Relaxed structures: Ir3Ag on amorphous HfO2

The learned potential PET-MAD made the oxide and the electrode by melting and quenching. DFT then relaxed the atoms toward forces of 0.1 eV/Å.

A periodic stack of oxide and electrode (Ag20Hf42Ir61O84), relaxed in r2SCAN:
207
Lattice="10.5 0 0 0 10.5 0 0 0 27.0665" pbc="T T T"
Hf 3.506 5.506 0.042
O 8.515 2.907 0.128
Hf 5.024 10.441 0.353
O 0.869 1.955 0.792
O 6.588 8.985 0.872
Hf 6.519 6.845 0.969
O 10.253 7.545 1.112
O 2.981 4.034 1.547
O 0.22 4.436 1.522
O 5.143 5.489 1.501
O 8.632 0.574 1.564
O 2.712 6.625 1.591
O 4.197 9.283 1.813
O 1.437 9.658 1.774
Hf 9.961 9.45 1.908
O 5.637 0.919 2.137
O 8.135 6.246 2.209
Hf 1.51 2.988 2.426
Hf 10.094 6.034 2.491
Hf 2.676 8.412 2.71
O 6.135 7.48 2.945
Hf 6.412 9.457 2.944
Hf 3.855 5.173 3.003
O 8.463 8.7 3.161
Hf 8.673 1.682 3.299
O 2.521 1.49 3.43
O 0.786 7.362 3.547
O 10.098 0.102 3.674
Hf 4.521 1.485 3.685
O 10.396 2.784 3.667
O 4.879 3.528 3.683
O 2.133 4.398 4.017
O 3.73 6.964 4.016
O 7.614 3.196 4.115
O 7.435 0.42 4.204
Hf 7.715 6.942 4.239
O 9.256 5.453 4.323
O 4.871 10.079 4.287
O 2.072 9.383 4.559
Hf 1.067 0.759 4.995
O 6.183 5.851 5.137
O 6.907 8.692 5.17
Hf 6.035 3.72 5.445
Hf 8.768 9.839 5.429
Hf 9.263 3.701 5.486
O 9.333 7.833 5.531
Hf 0.894 7.96 5.466
O 9.508 1.59 5.607
O 5.348 1.747 5.612
Hf 4.348 6.719 5.881
O 2.016 2.186 6.039
Hf 2.159 4.144 6.007
O 4.173 4.63 6.149
Hf 5.762 10.148 6.134
O 2.261 6.605 6.208
O 0.25 9.829 6.217
O 0.281 4.436 6.525
O 4.63 8.553 6.634
O 7.647 3.803 6.664
O 7.608 10.387 7.018
Ag 9.061 1.937 8.327
Ag 2.066 7.428 8.435
Ag 9.848 8.298 8.355
Ag 5.364 7.292 8.483
Ag 6.414 4 8.7
Ag 4.036 2.228 8.791
Ag 4.291 9.957 8.812
Ag 1.328 1.685 8.854
Ag 0.75 4.941 8.872
Ag 3.661 5.165 9.122
Ag 7.946 6.29 9.119
Ir 7.494 10.045 9.158
Ir 10.119 10.47 10.246
Ir 10.008 3.244 10.649
Ir 3.529 7.871 10.682
Ir 6.158 8.623 10.745
Ir 2.298 10.227 10.717
Ir 5.574 0.821 10.778
Ir 2.32 3.454 10.81
Ir 5.709 6.04 10.828
Ir 0.74 8.094 10.779
Ir 8.071 1.409 10.864
Ir 8.703 8.389 10.912
Ir 5.008 3.485 11.061
Ir 9.717 5.806 11.109
Ir 7.62 3.99 11.219
Ir 1.923 5.924 11.454
Ir 0.954 1.555 11.821
Ir 3.601 1.612 12.279
Ir 4.462 9.632 12.416
Ir 7.253 7.204 12.694
Ir 6.449 2.256 12.811
Ag 7.355 10.065 12.787
Ir 2.192 8.541 12.891
Ir 0.706 4.054 12.98
Ir 3.41 4.333 13.009
Ir 4.383 6.959 12.997
Ir 9.982 7.412 13.068
Ir 9.029 2.386 13.157
Ir 5.998 4.916 13.183
Ag 10.089 10.128 13.184
Ir 8.724 5.048 13.45
Ir 1.719 6.216 14.043
Ir 2.881 0.059 14.377
Ir 0.895 1.739 14.378
Ir 5.883 8.57 14.485
Ag 4.497 2.453 14.817
Ir 7.316 1.033 15.011
Ir 7.189 3.587 15.075
Ir 7.04 6.332 15.207
Ir 0.903 8.597 15.202
Ag 8.621 8.949 15.204
Ir 2.083 3.907 15.348
Ir 4.274 5.538 15.254
Ir 9.972 3.748 15.35
Ir 9.856 6.393 15.441
Ir 3.5 8.177 15.363
Ir 5.122 10.432 16.163
Ir 9.57 1.321 16.326
Ir 1.529 0.463 16.533
Ir 1.777 6.326 16.621
Ir 6.314 8.195 17
Ir 6.187 2.166 17.087
Ir 5.914 4.771 17.121
Ir 3.584 1.848 17.34
Ir 8.405 3.79 17.343
Ir 7.587 10.489 17.367
Ir 1.055 2.742 17.513
Ir 3.349 4.478 17.548
Ir 8.137 6.287 17.551
Ir 4.144 6.947 17.59
Ir 10.24 7.721 17.633
Ir 2.131 8.681 17.601
Ir 10.135 10.126 18.193
Ag 0.13 5.106 18.433
Ag 4.486 9.601 18.73
Ir 8.111 8.516 18.875
Ag 9.048 1.994 19.109
Ag 2.024 0.466 19.241
Ir 6.14 6.664 19.184
Ag 6.83 3.84 19.567
Hf 3.973 2.729 19.872
O 5.487 1.52 20.136
O 7.964 9.776 20.613
O 2.733 4.242 20.738
O 10.443 5.002 20.776
Hf 0.926 3.286 20.889
O 4.812 6.412 20.873
O 7.335 6.506 20.927
O 5.133 9.027 21.043
Hf 9.91 10.203 21.011
O 2.633 1.72 21.158
Hf 6.251 0.123 21.256
O 10.048 1.765 21.304
O 5.198 3.816 21.645
O 1.352 9.739 21.627
Hf 9.041 5.938 21.789
O 9.757 8.121 21.876
Hf 3.773 5.302 22.113
Hf 6.005 7.577 22.125
O 8.425 3.996 22.413
O 7.214 1.469 22.543
Hf 2.854 0.304 22.698
O 2.044 6.2 22.697
Hf 1.151 7.996 22.714
O 4.789 0.495 22.837
O 0.772 3.317 22.936
Hf 6.586 3.318 22.927
O 9.49 0.099 23.095
O 6.824 9.332 23.079
Hf 9.519 2.183 23.427
O 7.776 6.909 23.412
O 2.893 8.883 23.426
O 10.194 6.108 23.511
O 4.719 6.868 23.515
O 3.228 4.134 23.813
Hf 8.733 8.78 23.899
Hf 1.236 4.915 24.243
Hf 6.311 0.47 24.393
O 0.329 8.607 24.373
O 2.354 1.115 24.471
O 5.396 2.406 24.481
O 6.88 4.554 24.5
O 7.879 2.084 24.784
O 9.733 3.918 24.805
Hf 8.571 5.751 25.007
Hf 3.819 8.016 25.062
Hf 3.528 2.724 25.248
O 7.915 10.016 25.273
O 10.371 1.569 25.528
O 2.358 6.514 25.548
O 4.987 9.689 25.451
O 8.935 7.637 25.643
O 1.909 3.813 25.98
O 0.014 5.676 26.136
Hf 6.705 3.434 26.157
O 2.22 9.026 26.196
Hf 0.454 7.715 26.267
Hf 1.509 0.427 26.441
O 4.704 3.903 26.462
O 4.832 6.989 26.543
Hf 8.641 0.87 26.561
O 6.438 1.231 26.59
Hf 10.422 3.539 26.73
O 7.42 5.412 26.74
O 3.419 1.162 26.851
O 10.188 9.864 26.9

A periodic stack of oxide and electrode (Ag20Hf42Ir61O84), relaxed in r2SCAN:
207
Lattice="10.5 0 0 0 10.5 0 0 0 27.0815" pbc="T T T"
O 6.229 9.615 0.008
O 0.557 1.143 0.146
O 9.096 8.229 0.179
Hf 7.494 0.599 0.372
O 4.462 1.36 0.418
O 0.991 5.853 0.944
O 7.011 2.434 1.126
Hf 2.358 7.677 1.081
O 3.562 9.361 1.299
O 4.595 3.675 1.543
O 7.065 7.643 1.683
O 9.097 0.24 1.78
O 9.45 3.357 1.795
Hf 5.386 8.742 1.825
O 2.343 1.4 1.85
O 4.115 6.871 1.918
Hf 0.327 1.742 2.133
Hf 9.612 8.672 2.052
O 6.301 0.041 2.317
O 6.659 5.116 2.275
Hf 4.268 1.777 2.424
O 9.193 6.672 2.393
O 0.998 8.335 2.355
Hf 10.426 5.026 2.465
Hf 7.593 3.338 2.863
Hf 4.536 5.137 2.943
O 1.113 3.462 3.104
Hf 7.41 6.693 3.508
O 6.114 2.187 3.8
O 8.514 8.891 3.792
O 3.849 3.29 3.929
O 5.809 8.291 3.868
Hf 7.455 0.275 4.036
O 3.783 0.547 3.98
O 0.66 0.874 4.029
O 8.676 1.91 4.029
O 8.579 4.777 3.966
O 2.868 5.691 3.953
O 0.428 5.704 4.323
O 5.801 5.584 4.545
Hf 2.067 3.887 4.923
O 3.141 8.446 5.07
O 0.685 8.755 5.053
Hf 2.15 10.379 5.198
Hf 1.789 6.904 5.28
O 8.178 6.952 5.412
O 6.106 0.151 5.473
Hf 4.627 1.8 5.501
Hf 10.044 1.504 5.643
Hf 4.983 8.895 5.647
O 2.609 2.141 5.792
O 0.051 3.475 5.832
Hf 9.453 5.221 5.792
Hf 9.401 8.534 5.816
O 8.732 10.458 5.782
O 2.287 5.328 6.405
O 5.043 3.563 6.49
Hf 5.913 5.329 6.482
O 3.838 10.484 6.483
O 10.477 6.822 6.564
O 0.846 0.412 6.655
O 7.74 4.602 6.691
O 5.347 7.307 6.782
Ag 8.404 2.712 8.487
Ag 1.622 2.12 8.629
Ag 5.416 2.829 8.606
Ag 1.875 5.958 8.622
Ag 1.666 9.298 8.557
Ag 7.987 5.569 8.728
Ag 6.999 8.172 8.813
Ag 9.707 0.281 8.855
Ag 4.06 0.356 8.865
Ag 6.912 0.396 8.91
Ag 4.071 7.92 8.873
Ag 9.741 7.91 8.857
Ag 9.597 4.133 10.593
Ag 5.661 6.58 10.706
Ir 1.792 4.117 10.783
Ir 6.856 4.058 10.801
Ir 4.308 4.076 10.85
Ir 0.407 6.608 11.047
Ir 0.399 9.395 11.002
Ir 8.264 9.422 11.045
Ir 0.326 1.709 11.081
Ir 2.97 1.707 11.085
Ir 5.615 1.671 11.08
Ir 8.285 1.707 11.116
Ir 2.997 6.584 11.083
Ir 8.316 6.674 11.068
Ir 3.013 9.399 11.055
Ir 5.636 9.437 11.062
Ir 1.667 0.235 12.882
Ir 9.585 0.275 12.892
Ir 1.681 8.059 12.897
Ir 4.326 8.062 12.945
Ir 6.96 8.078 12.943
Ir 9.61 8.091 12.93
Ir 4.318 0.224 12.975
Ir 6.955 0.245 12.955
Ir 1.585 2.845 13.048
Ir 1.643 5.425 13.043
Ir 6.995 5.436 13.044
Ir 9.622 5.476 13.035
Ir 4.313 2.847 13.109
Ir 7.01 2.841 13.069
Ir 4.308 5.45 13.064
Ir 2.933 9.384 14.834
Ir 2.925 1.53 14.893
Ir 8.456 1.532 14.921
Ir 2.913 4.166 14.946
Ir 8.407 4.155 14.895
Ir 2.926 6.774 14.902
Ir 8.342 6.791 14.89
Ir 8.361 9.412 14.858
Ir 5.684 1.53 15.016
Ir 5.68 4.154 15.038
Ir 5.652 6.782 14.958
Ir 5.642 9.412 14.968
Ir 0.448 8.115 15.335
Ir 0.396 0.266 15.366
Ir 0.342 5.455 15.441
Ir 0.303 2.826 15.461
Ir 4.218 8.108 16.843
Ir 7.07 8.127 16.825
Ir 4.26 0.22 16.892
Ir 7.167 0.24 16.857
Ir 4.246 2.824 16.903
Ir 7.162 2.85 16.896
Ir 4.176 5.476 16.9
Ir 7.162 5.485 16.89
Ir 1.895 1.538 17.198
Ir 1.784 9.489 17.215
Ir 9.491 9.526 17.22
Ir 1.736 4.119 17.266
Ir 1.722 6.793 17.282
Ir 9.505 6.844 17.259
Ir 9.45 4.155 17.402
Ir 8.983 1.521 18.124
Ag 5.717 4.105 18.881
Ag 5.665 6.9 18.908
Ag 8.192 8.191 19.308
Ag 3 5.52 19.413
Ag 0.479 8.239 19.373
Ag 3.275 8.444 19.384
Hf 3.788 1.205 19.548
O 9.881 2.259 20.028
Hf 9.118 4.395 20.085
O 5.314 2.188 20.187
O 2.475 2.396 20.362
O 8.252 6.098 20.648
O 7.409 9.903 20.6
Hf 8.142 1.325 20.721
O 4.226 10.127 20.755
O 7.678 3.314 20.967
O 5.309 4.921 21.133
O 0.331 4.496 21.22
O 0.991 0.18 21.253
Hf 0.876 2.153 21.398
O 2.835 6.187 21.62
O 10.277 7.586 21.562
Hf 5.88 9.818 21.791
O 6.114 7.814 21.923
Hf 5.554 3.136 22.013
O 6.56 1.253 22.176
Hf 0.978 6.083 22.377
Hf 4.72 6.309 22.359
Hf 8.143 6.996 22.402
O 9.145 0.946 22.494
Hf 0.209 9.413 22.499
O 3.92 2.474 22.93
O 1.765 8.205 23.027
O 8.893 8.735 23.336
O 1.068 2.458 23.392
O 9.376 5.636 23.37
O 6.805 5.88 23.461
O 6.759 3.188 23.703
O 4.327 4.904 23.732
O 6.319 10.007 23.873
Hf 7.586 1.338 24.016
O 1.662 5.232 24.102
Hf 2.751 3.3 24.269
O 4.315 7.501 24.255
Hf 8.035 4.596 24.505
O 0.521 10.061 24.474
O 9.006 2.745 24.726
Hf 2.259 8.353 24.945
O 0.339 7.414 25.153
Hf 0.24 1.731 25.26
O 7.532 7.864 25.341
Hf 9.405 8.847 25.318
Hf 5.554 8.885 25.313
O 2.401 1.593 25.425
Hf 4.503 5.792 25.535
O 3.71 9.693 25.55
O 8.747 0.285 25.745
O 6.565 1.614 25.85
O 0.806 3.589 25.892
O 3.859 3.908 25.993
Hf 0.632 5.526 25.982
O 6.432 4.861 26.119
O 9.023 5.485 26.197
O 2.696 6.673 26.235
O 5.474 7.204 26.67
Hf 5.484 3.022 26.839
O 1.583 9.056 26.825
Hf 2.617 0.412 27.049
Hf 7.505 6.726 26.98

A periodic stack of oxide and electrode (Ag20Hf42Ir61O84), relaxed in r2SCAN:
207
Lattice="10.5 0 0 0 10.5 0 0 0 26.8583" pbc="T T T"
Hf 3.046 9.68 0.012
O 1.281 0.181 0.108
Hf 1.237 4.019 0.348
O 7.84 2.503 0.656
Hf 6.337 9.04 0.685
O 10.134 5.559 0.982
O 7.527 5.167 1.054
O 10.409 2.666 1.212
O 2.184 5.766 1.227
O 4.89 2.375 1.362
O 4.724 5.713 1.364
Hf 10.372 0.473 1.453
O 7.753 7.625 1.479
O 10.11 8.829 1.564
O 4.319 10.267 1.603
Hf 6.607 1.354 1.787
O 2.35 8.786 1.82
O 2.635 3.367 1.865
Hf 8.8 3.808 1.949
Hf 0.987 7.309 1.906
O 7.511 10.048 2.134
O 5.444 8.079 2.297
Hf 6.399 6.223 2.458
O 1.546 0.766 2.57
Hf 3.522 1.696 2.873
Hf 3.377 5.031 2.958
O 8.117 2.12 3.089
Hf 8.674 8.738 3.149
Hf 3.845 8.79 3.213
O 5.491 1.009 3.541
O 9.975 4.356 3.548
O 7.348 4.603 3.453
O 2.593 7.039 3.46
O 10.303 7.165 3.612
O 9.817 10.483 3.567
O 4.36 3.339 4
O 5.055 5.831 4.041
O 7.677 7.209 3.981
O 3.342 10.491 4.218
Hf 1.179 0.278 4.529
O 2.049 2.228 4.565
O 2.071 4.809 4.571
Hf 8.78 5.663 4.756
Hf 8.444 1.362 4.895
O 7.52 10.064 4.984
Hf 6.281 3.906 5.094
O 4.975 8.608 5.102
Hf 1.481 6.881 5.232
O 1.287 8.905 5.237
Hf 0.406 3.592 5.293
Hf 5.369 0.213 5.373
O 10.361 1.508 5.591
O 8.705 3.55 5.583
O 6.641 1.977 5.668
O 7.046 5.605 5.917
O 10.442 5.67 5.92
Hf 3.306 3.142 5.96
Hf 5.149 6.764 6.109
O 3.152 6.755 6.27
O 4.108 1.414 6.365
O 4.785 4.487 6.359
O 1.613 3.473 6.919
Ag 7.564 9.294 7.206
Ag 9.536 0.687 7.957
Ag 8.098 3.214 7.971
Ag 0.225 8.758 8.121
Ag 5.581 4.22 8.54
Ag 2.833 7.037 8.516
Ag 2.9 9.996 8.5
Ag 0.301 3.035 8.688
Ir 5.656 7.185 8.823
Ag 8.402 7.218 8.817
Ag 0.334 6.07 9.031
Ir 5.57 9.666 9.139
Ir 6.318 1.537 9.499
Ir 8.102 9.855 9.869
Ag 1.002 0.658 10.126
Ag 2.194 4.292 10.052
Ir 8.811 1.927 10.375
Ir 9.157 4.443 10.409
Ir 6.978 5.637 10.481
Ir 4.439 2.833 10.614
Ir 4.429 5.704 10.591
Ir 3.801 8.381 10.621
Ag 0.973 8.378 10.72
Ir 4.489 0.263 11.243
Ag 9.022 7.421 11.648
Ag 6.368 8.143 11.556
Ir 6.879 3.334 11.688
Ir 7.026 0.616 11.85
Ir 0.328 2.982 11.882
Ag 0.762 5.761 11.885
Ir 9.541 10.484 12.003
Ir 2.54 1.756 12.184
Ir 3.459 4.261 12.566
Ir 3.402 6.899 12.622
Ir 2.551 9.427 12.67
Ir 5.825 5.518 12.881
Ir 8.57 4.877 13.035
Ir 4.916 2.152 13.078
Ir 8.735 2.195 13.226
Ir 7.893 9.185 13.566
Ir 4.978 9.584 13.635
Ir 0.129 8.997 13.681
Ir 0.676 1.301 13.932
Ir 1.98 5.196 14.346
Ir 6.759 3.522 14.425
Ir 10.218 6.491 14.433
Ir 3.155 0.82 14.531
Ir 6.68 0.81 14.493
Ir 7.545 6.731 14.457
Ir 10.362 3.796 14.567
Ir 4.822 7.189 14.71
Ir 2.135 7.721 14.799
Ir 4.479 4.672 15.109
Ir 9.151 0.392 15.207
Ir 2.489 3.123 15.741
Ir 6.458 8.9 15.688
Ir 4.964 2.146 15.925
Ir 9.181 8.394 15.949
Ir 1.005 9.945 15.931
Ir 3.851 9.299 16.048
Ir 0.266 1.933 16.53
Ir 7.559 1.982 16.576
Ir 9.118 4.147 16.793
Ir 6.556 4.399 16.844
Ir 2.758 5.918 16.75
Ir 0.168 6.348 16.979
Ir 2.712 0.973 17.149
Ir 7.913 6.494 17.131
Ir 5.301 6.662 17.158
Ir 5.719 0.095 17.521
Ir 1.843 8.249 17.614
Ir 1.065 4.15 17.672
Ir 8.471 10.333 17.692
Ag 3.857 3.757 18.085
Ir 6.918 8.475 18.445
Ir 0.482 10.381 18.442
Ir 9.597 8.063 18.48
Ir 4.238 8.584 18.468
Ag 6.18 2.434 18.855
Ag 9.564 2.276 18.971
Ag 3.894 0.747 19.515
O 4.716 4.098 20.171
O 4.004 7.643 20.315
O 1.548 6.251 20.418
O 9.557 4.287 20.493
O 0.928 9.897 20.48
O 6.745 6.13 20.561
Hf 1.012 4.42 20.675
O 9.383 7.909 20.731
O 7.164 2.524 20.881
O 2.07 2.692 21.041
Hf 7.685 4.412 21.076
Hf 4.678 5.9 21.103
Hf 0.891 7.925 21.121
Hf 7.454 7.988 21.137
O 6.507 9.773 21.458
Hf 0.916 1.046 21.583
O 3.263 0.392 21.725
Hf 4.356 9.141 21.657
Hf 4.197 2.977 21.773
O 9.461 1.122 21.903
O 3.217 4.876 22.154
Hf 7.386 1.105 22.306
O 5.742 4.432 22.44
O 5.398 7.362 22.415
O 2.429 8.442 22.441
O 5.318 1.518 22.663
O 0.676 4.465 22.805
O 8.245 5.128 22.832
O 0.253 7.152 22.954
O 7.749 8.062 23.351
O 1.59 1.311 23.467
O 7.523 2.662 23.719
O 4.803 9.504 23.663
Hf 3.642 0.746 23.831
O 3.625 2.913 23.873
Hf 9.877 5.605 23.946
Hf 2.353 4.532 24.041
O 0.104 9.71 24.095
O 7.652 0.151 24.176
Hf 6.671 4.463 24.243
Hf 5.899 7.937 24.32
Hf 1.55 8.102 24.337
O 2.857 6.464 24.446
Hf 8.861 9.153 24.777
O 2.521 9.783 24.841
O 5.488 6.082 25.042
Hf 0.577 1.064 25.209
O 9.673 2.389 25.179
O 0.722 4.899 25.345
O 8.275 5.253 25.314
O 9.925 7.367 25.375
Hf 7.827 1.72 25.57
O 5.986 3.15 25.646
O 4.045 0.856 25.861
O 7.345 8.178 25.937
O 1.904 2.513 25.998
O 3.26 4.52 26.065
O 9.293 0.134 26.324
O 4.728 8.337 26.336
Hf 4.196 2.739 26.384
O 2.096 7.807 26.433
Hf 3.687 6.438 26.462
O 6.545 0.391 26.803
Hf 8.647 6.497 26.824

A periodic stack of oxide and electrode (Ag20Hf42Ir61O84), relaxed in r2SCAN:
207
Lattice="10.5 0 0 0 10.5 0 0 0 26.9505" pbc="T T T"
O 10.041 0.546 0.055
Hf 5.98 4.765 0.139
O 5.21 0.743 0.187
Hf 3.594 7.456 0.225
Hf 3.642 2.294 0.401
Hf 7.826 7.508 0.566
O 1.697 1.702 0.698
O 7.685 0.082 0.929
O 9.536 6.239 0.922
O 9.478 3.149 1.003
O 1.836 6.756 1.283
O 3.61 9.197 1.394
O 4.433 5.982 1.483
O 6.074 8.103 1.544
Hf 7.637 2.161 1.561
O 5.766 3.214 1.594
O 7.202 5.679 1.715
O 1.157 9.79 1.743
Hf 5.544 10.1 1.766
O 3.262 3.723 1.916
Hf 9.659 9.896 1.889
O 3.841 1.235 2.324
Hf 9.361 4.79 2.254
O 8.528 8.281 2.441
Hf 2.506 5.49 2.674
O 0.748 4.227 2.784
O 9.15 1.04 2.852
O 6.379 1.155 2.989
Hf 5.775 6.287 3.035
O 8.046 3.474 3.055
Hf 2.635 10.277 3.058
Hf 4.648 2.972 3.345
O 4.788 9.761 3.708
O 1.517 1.209 4.022
O 3.884 6.563 3.957
O 5.958 4.545 4.137
O 9.005 5.8 4.11
O 10.197 9.366 4.074
O 1.359 6.122 4.343
Hf 1.229 3.098 4.409
O 3.093 4.076 4.382
Hf 8.392 8.106 4.408
O 6.397 7.551 4.48
O 2.535 9.056 4.771
Hf 9.359 0.827 4.877
O 9.806 2.877 4.918
Hf 6.014 0.571 5.005
O 4.658 1.953 5.033
Hf 7.792 3.835 5.05
O 7.813 9.921 4.954
Hf 4.485 8.313 5.216
O 7.554 1.899 5.509
Hf 2.804 5.654 5.827
Hf 10.283 5.775 5.824
Hf 0.803 8.871 5.84
O 9.553 7.712 6.016
O 1.187 4.262 6.19
O 5.308 9.7 6.321
O 0.034 0.111 6.352
O 8.66 4.834 6.535
O 4.082 6.968 6.601
O 1.366 6.933 6.671
Ag 1.837 0.208 8.204
Ag 6.243 3.138 8.162
Ag 3.301 3.358 8.185
Ag 0.238 3.063 8.338
Ag 6.247 8.263 8.325
Ag 4.63 0.374 8.375
Ag 7.451 0.388 8.431
Ag 2.677 8.048 8.422
Ag 9.187 8.561 8.393
Ag 5.061 5.596 8.556
Ag 7.929 5.788 8.692
Ag 1.13 6.262 9.997
Ag 8.537 2.246 10.061
Ir 0.832 9.071 10.345
Ir 0.541 1.215 10.421
Ir 3.188 1.571 10.433
Ir 5.816 1.841 10.491
Ir 3.473 9.421 10.599
Ir 1.539 3.566 10.662
Ag 9.528 4.63 10.688
Ir 3.783 6.743 10.731
Ir 6.203 9.732 10.689
Ir 8.901 10.052 10.726
Ir 4.112 4.045 10.757
Ir 6.498 7.028 10.754
Ir 6.735 4.325 10.87
Ir 9.191 7.41 10.861
Ir 4.636 0.436 12.42
Ir 2.204 7.989 12.441
Ir 1.965 0.21 12.457
Ir 7.297 0.825 12.487
Ir 2.486 5.341 12.513
Ir 4.906 8.296 12.473
Ir 5.27 5.622 12.62
Ir 7.608 8.62 12.624
Ir 9.967 1.177 12.723
Ir 7.939 5.954 12.719
Ir 10.261 8.974 12.706
Ir 2.893 2.785 12.765
Ir 5.534 2.942 12.82
Ir 8.209 3.286 12.907
Ir 0.082 6.303 12.975
Ir 0.385 3.672 13.097
Ir 3.581 6.886 14.404
Ir 3.459 9.523 14.408
Ir 6.066 9.818 14.411
Ir 6.328 7.165 14.542
Ir 1.433 1.734 14.588
Ir 3.955 4.301 14.641
Ir 6.623 4.489 14.648
Ir 8.967 7.588 14.607
Ir 8.769 10.212 14.585
Ir 4.126 1.613 14.818
Ir 9.27 4.965 14.84
Ir 0.917 9.796 14.863
Ir 6.877 1.844 14.971
Ir 1.475 5.228 15.007
Ir 9.458 2.289 15.095
Ir 2.218 8.127 16.382
Ir 4.812 8.236 16.367
Ir 2.595 3.074 16.545
Ir 5.308 3.199 16.584
Ir 7.317 8.818 16.568
Ir 2.873 0.185 16.734
Ir 5.981 5.752 16.744
Ir 9.858 8.841 16.705
Ir 5.548 0.418 16.753
Ir 7.883 3.772 16.842
Ir 3.416 5.861 16.816
Ir 8.6 6.443 16.845
Ir 8.273 0.801 16.928
Ir 0.118 3.977 16.86
Ir 0.57 1.252 17.006
Ir 0.604 6.629 17.637
Ir 1.13 9.472 18.281
Ag 4.067 1.833 18.684
Ag 9.439 2.39 18.783
Ag 2.084 4.526 18.781
Ag 6.93 7.146 18.932
Ag 6.935 10.033 18.993
Ag 9.238 5.11 19.108
O 0.891 9.314 20.224
O 1.539 2.849 20.496
Hf 1.277 0.845 20.552
O 2.23 6.137 20.716
Hf 0.496 7.337 20.701
Hf 7.723 1.895 20.895
O 7.786 3.851 20.937
O 5.68 1.687 20.964
O 6.197 6.22 21.031
O 4.405 8.531 20.979
O 9.714 1.298 21.087
O 8.968 7.681 21.328
O 7.052 10.093 21.284
O 3.889 4.463 21.409
Hf 4.272 6.589 21.354
O 3.23 0.855 21.465
Hf 1.785 4.332 21.764
O 10.317 5.54 21.81
Hf 8.007 5.68 21.779
Hf 4.978 10.178 21.842
Hf 4.723 2.892 22.269
O 1.348 7.95 22.379
O 1.01 0.424 22.525
Hf 7.966 8.899 22.596
O 7.935 1.926 22.879
O 0.368 3.301 23.134
Hf 9.958 1.491 23.248
O 7.402 7.073 23.306
O 2.982 3.021 23.354
O 4.213 6.823 23.37
O 4.785 1.105 23.51
O 5.999 9.223 23.506
Hf 2.6 0.916 23.647
O 5.743 3.841 23.63
O 8.373 4.645 23.632
O 1.946 5.423 23.556
O 3.283 9.518 23.673
Hf 10.31 5.153 23.944
O 9.053 10.024 23.869
Hf 2.272 7.685 24.011
Hf 7.365 2.992 24.57
O 0.138 7.071 24.6
Hf 5.967 7.31 24.73
O 0.93 1.054 24.943
Hf 3.349 4.607 24.933
O 9.247 2.213 25.112
O 6.918 0.988 25.193
Hf 5.155 10.422 25.182
O 3.263 0.722 25.725
O 4.795 5.937 25.809
O 2.439 6.278 25.812
O 4.601 8.513 25.776
Hf 8.462 10.343 25.828
O 0.028 4.775 25.913
O 7.143 8.786 25.852
O 2.23 3.463 26.068
O 4.706 3.467 26.091
O 7.171 6.225 26.093
O 1.833 8.546 26.068
Hf 0.272 2.751 26.445
O 7.334 3.386 26.572
Hf 0.475 6.847 26.57
Hf 1.509 10.45 26.66
O 9.544 8.588 26.924
